Relaxed crystal structures

Sc5C2 (R-3m), relaxed in r2SCAN:
{"group": "R-3m", "cell": {"a": 3.285, "c": 43.155}, "sites": [["Sc", "3a", 0, 0, 0], ["Sc", "6c", 0, 0, 0.0722], ["Sc", "6c", 0, 0, 0.4627], ["C", "6c", 0, 0, 0.2328]]}

Sc5C2 (R-3m), relaxed in r2SCAN:
{"group": "R-3m", "cell": {"a": 3.338, "c": 40.978}, "sites": [["Sc", "3a", 0, 0, 0], ["Sc", "6c", 0, 0, 0.4033], ["Sc", "6c", 0, 0, 0.7964], ["C", "6c", 0, 0, 0.0994]]}

Sc5C2 (C2/m), relaxed in r2SCAN:
{"group": "C2/m", "cell": {"a": 5.763, "b": 16.627, "c": 5.803, "beta": 109.52}, "sites": [["Sc", "4i", 0.7291, 0, 0.2406], ["Sc", "8j", 0.744, 0.1999, 0.227], ["Sc", "8j", 0.7498, 0.3955, 0.2313], ["C", "4g", 0, 0.1983, 0], ["C", "4g", 0, 0.4019, 0]]}

Sc5C2 (I41/a), relaxed in r2SCAN:
{"group": "I4_1/a", "origin": 2, "cell": {"a": 14.923, "c": 9.416}, "sites": [["Sc", "16f", 0.1537, 0.9532, 0.9902], ["Sc", "16f", 0.3475, 0.0561, 0.0078], ["Sc", "16f", 0.548, 0.1571, 0.9931], ["Sc", "16f", 0.7454, 0.2578, -0.0017], ["Sc", "16f", 0.9433, 0.3505, 0.9922], ["C", "16f", 0.1992, 0.0998, 0.0026], ["C", "16f", 0.3986, 0.2, 0.0027]]}

Sc5C2 (P63/mmc), relaxed in r2SCAN:
{"group": "P6_3/mmc", "cell": {"a": 3.334, "c": 27.279}, "sites": [["Sc", "2d", "2/3", "1/3", 0.25], ["Sc", "4e", 0, 0, 0.1454], ["Sc", "4f", "1/3", "2/3", 0.0556], ["C", "4f", "2/3", "1/3", 0.1011]]}

Sc5C2 (P-3m1), relaxed in r2SCAN:
{"group": "P-3m1", "cell": {"a": 3.328, "c": 82.408}, "sites": [["Sc", "2d", "1/3", "2/3", 0.0187], ["Sc", "2c", 0, 0, 0.0485], ["Sc", "2d", "2/3", "1/3", 0.0858], ["Sc", "2d", "1/3", "2/3", 0.1157], ["Sc", "2c", 0, 0, 0.153], ["Sc", "2d", "2/3", "1/3", 0.1828], ["Sc", "2d", "1/3", "2/3", 0.2202], ["Sc", "2c", 0, 0, 0.25], ["Sc", "2d", "2/3", "1/3", 0.2874], ["Sc", "2d", "1/3", "2/3", 0.3172], ["Sc", "2c", 0, 0, 0.3545], ["Sc", "2d", "2/3", "1/3", 0.3843], ["Sc", "2d", "1/3", "2/3", 0.4195], ["Sc", "2d", "2/3", "1/3", 0.4515], ["Sc", "2d", "1/3", "2/3", 0.4839], ["C", "2d", "2/3", "1/3", 0.0336], ["C", "2c", 0, 0, 0.1008], ["C", "2d", "1/3", "2/3", 0.1679], ["C", "2d", "2/3", "1/3", 0.2351], ["C", "2c", 0, 0, 0.3023], ["C", "2d", "1/3", "2/3", 0.3694]]}

Sc5C2 (P21/m), relaxed in r2SCAN:
{"group": "P2_1/m", "cell": {"a": 5.75, "b": 3.347, "c": 13.708, "beta": 96.01}, "sites": [["Sc", "2e", 0.2287, 0.25, -0.0062], ["Sc", "2e", 0.1272, 0.75, 0.1924], ["Sc", "2e", 0.6692, 0.25, 0.206], ["Sc", "2e", 0.0354, 0.25, 0.3911], ["Sc", "2e", 0.5592, 0.75, 0.3996], ["C", "2e", 0.9484, 0.25, 0.1012], ["C", "2e", 0.8486, 0.75, 0.3051]]}

Sc5C2 (C2/m), relaxed in r2SCAN:
{"group": "C2/m", "cell": {"a": 5.768, "b": 9.99, "c": 29.042, "beta": 109.4}, "sites": [["Sc", "4i", 0.7312, 0, 0.0469], ["Sc", "8j", 0.7522, 0.3264, 0.047], ["Sc", "4i", 0.7439, 0, 0.2456], ["Sc", "8j", 0.7429, 0.3335, 0.2446], ["Sc", "4i", 0.7336, 0, 0.4483], ["Sc", "8j", 0.7518, 0.3265, 0.4464], ["Sc", "4i", 0.7277, 0, 0.6468], ["Sc", "8j", 0.7493, 0.3262, 0.6467], ["Sc", "4i", 0.7408, 0, 0.8452], ["Sc", "8j", 0.7396, 0.3335, 0.8443], ["C", "4g", 0, 0.3333, 0], ["C", "4i", 0.0016, 0, 0.2002], ["C", "8j", 0.0016, 0.3338, 0.2001], ["C", "8j", 0.0028, 0.3339, 0.4005]]}

Sc5C2 (P-3m1), no spin, relaxed in r2SCAN:
{"group": "P-3m1", "cell": {"a": 3.334, "c": 81.975}, "sites": [["Sc", "2d", "1/3", "2/3", 0.0186], ["Sc", "2c", 0, 0, 0.0487], ["Sc", "2d", "2/3", "1/3", 0.086], ["Sc", "2d", "1/3", "2/3", 0.116], ["Sc", "2c", 0, 0, 0.1533], ["Sc", "2d", "2/3", "1/3", 0.1833], ["Sc", "2d", "1/3", "2/3", 0.2206], ["Sc", "2c", 0, 0, 0.2507], ["Sc", "2d", "2/3", "1/3", 0.2879], ["Sc", "2d", "1/3", "2/3", 0.318], ["Sc", "2c", 0, 0, 0.3552], ["Sc", "2d", "2/3", "1/3", 0.3852], ["Sc", "2d", "1/3", "2/3", 0.4206], ["Sc", "2d", "2/3", "1/3", 0.4527], ["Sc", "2d", "1/3", "2/3", 0.4842], ["C", "2d", "2/3", "1/3", 0.0337], ["C", "2c", 0, 0, 0.101], ["C", "2d", "1/3", "2/3", 0.1683], ["C", "2d", "2/3", "1/3", 0.2356], ["C", "2c", 0, 0, 0.303], ["C", "2d", "1/3", "2/3", 0.3703]]}

Sc5C2 (R-3m), relaxed in r2SCAN:
{"group": "R-3m", "cell": {"a": 3.328, "c": 82.358}, "sites": [["Sc", "6c", 0, 0, 0.0485], ["Sc", "6c", 0, 0, 0.1509], ["Sc", "6c", 0, 0, 0.2178], ["Sc", "6c", 0, 0, 0.3146], ["Sc", "6c", 0, 0, 0.4191], ["C", "6c", 0, 0, 0.1008], ["C", "6c", 0, 0, 0.3669]]}
